Relaxed crystal structures

CuMnBr4 (P2/m), relaxed in r2SCAN+U:
{"group": "P2/m", "cell": {"a": 6.33, "b": 3.677, "c": 6.897, "beta": 95.54}, "sites": [["Cu", "1a", 0, 0, 0], ["Mn", "1h", 0.5, 0.5, 0.5], ["Br", "2m", 0.279, 0, 0.6521], ["Br", "2n", 0.2182, 0.5, 0.1476]]}

Li2CuMnBr6 (P1), relaxed in r2SCAN+U:
{"group": "P1", "cell": {"a": 7.539, "b": 7.175, "c": 7.099, "alpha": 55.54, "beta": 56.66, "gamma": 52.96}, "sites": [["Mn", "1a", 0.005, 0.005, 0.005], ["Cu", "1a", 0.5065, 0.5037, 0.5056], ["Li", "1a", 0.3153, 0.3164, 0.3236], ["Li", "1a", 0.7977, 0.7996, 0.8475], ["Br", "1a", 0.7267, 0.1132, 0.4174], ["Br", "1a", 0.2588, 0.8896, 0.596], ["Br", "1a", 0.404, 0.7309, 0.1297], ["Br", "1a", 0.6031, 0.2487, 0.8853], ["Br", "1a", 0.0881, 0.3933, 0.7492], ["Br", "1a", 0.9215, 0.6147, 0.2243]]}

MnTi2Br6 (C2/m), relaxed in r2SCAN+U:
{"group": "C2/m", "cell": {"a": 20.348, "b": 3.92, "c": 6.497, "beta": 90.18}, "sites": [["Mn", "2a", 0, 0, 0], ["Ti", "4i", 0.3334, 0, -0.0007], ["Br", "4i", 0.5545, 0, 0.2319], ["Br", "4i", 0.2222, 0, 0.2335], ["Br", "4i", 0.8896, 0, 0.2318]]}

Mn4AsBr5 (P1), relaxed in r2SCAN+U:
{"group": "P1", "cell": {"a": 7.047, "b": 7.155, "c": 7.641, "alpha": 62.77, "beta": 63.63, "gamma": 61.47}, "sites": [["Mn", "1a", 0, 0, 0], ["Mn", "1a", 0.1322, 0.5109, 0.4953], ["Mn", "1a", 0.488, 0.8377, 0.4915], ["Mn", "1a", 0.8043, 0.1583, 0.5229], ["As", "1a", 0.1198, 0.1231, 0.6193], ["Br", "1a", 0.2763, 0.8419, 0.2115], ["Br", "1a", 0.4203, 0.4354, 0.6976], ["Br", "1a", 0.6662, 0.2504, 0.2147], ["Br", "1a", 0.7527, 0.7588, 0.7065], ["Br", "1a", 0.8586, 0.6604, 0.2177]]}

Mn3AsBr3 (Pm-3m), relaxed in r2SCAN+U:
{"group": "Pm-3m", "cell": {"a": 5.492}, "sites": [["As", "1a", 0, 0, 0], ["Mn", "3d", 0.5, 0, 0], ["Br", "3c", 0, 0.5, 0.5]]}

MnTcBr6 (R-3), relaxed in r2SCAN+U:
{"group": "R-3", "cell": {"a": 6.512, "c": 17.735}, "sites": [["Tc", "3a", 0, 0, 0], ["Mn", "3b", 0, 0, 0.5], ["Br", "18f", 0.32, 1.0027, 0.0811]]}

MnTcBr6 (P-31m), relaxed in r2SCAN+U:
{"group": "P-31m", "cell": {"a": 6.763, "c": 6.431}, "sites": [["Mn", "1a", 0, 0, 0], ["Tc", "1b", 0, 0, 0.5], ["Br", "6k", 0.3023, 0, 0.2682]]}

MnRuBr6 (P-31m), relaxed in r2SCAN+U:
{"group": "P-31m", "cell": {"a": 6.659, "c": 6.44}, "sites": [["Mn", "1a", 0, 0, 0], ["Ru", "1b", 0, 0, 0.5], ["Br", "6k", 0.3027, 0, 0.2704]]}

MnReBr6 (P-31m), relaxed in r2SCAN+U:
{"group": "P-31m", "cell": {"a": 6.783, "c": 6.426}, "sites": [["Mn", "1a", 0, 0, 0], ["Re", "1b", 0, 0, 0.5], ["Br", "6k", 0.3016, 0, 0.2687]]}

MnTaBr6 (P-31m), relaxed in r2SCAN+U:
{"group": "P-31m", "cell": {"a": 6.857, "c": 6.304}, "sites": [["Mn", "1a", 0, 0, 0], ["Ta", "1b", 0, 0, 0.5], ["Br", "6k", 0.3068, 0, 0.2649]]}

MnNbBr6 (P-31m), relaxed in r2SCAN+U:
{"group": "P-31m", "cell": {"a": 6.831, "c": 6.363}, "sites": [["Mn", "1a", 0, 0, 0], ["Nb", "1b", 0, 0, 0.5], ["Br", "6k", 0.3076, 0, 0.2632]]}

MnReBr6 (P-62m), relaxed in r2SCAN+U:
{"group": "P-62m", "cell": {"a": 6.837, "c": 12.552}, "sites": [["Re", "2e", 0, 0, 0.1097], ["Mn", "2e", 0, 0, 0.3849], ["Br", "3f", 0.3148, 0, 0], ["Br", "6i", 0.7069, 0, 0.227], ["Br", "3g", 0.3129, 0, 0.5]]}

MnReBr6 (Pnnm), relaxed in r2SCAN+U:
{"group": "Pnnm", "cell": {"a": 6.782, "b": 6.429, "c": 11.667}, "sites": [["Mn", "2a", 0, 0, 0], ["Re", "2c", 0, 0.5, 0], ["Br", "4g", 0.3012, 0.2682, 0], ["Br", "8h", 0.8486, 0.2693, 0.1519]]}

MnTcBr6 (P-31m), relaxed in r2SCANh:
{"group": "P-31m", "cell": {"a": 6.766, "c": 6.413}, "sites": [["Mn", "1a", 0, 0, 0], ["Tc", "1b", 0, 0, 0.5], ["Br", "6k", 0.301, 0, 0.2677]]}
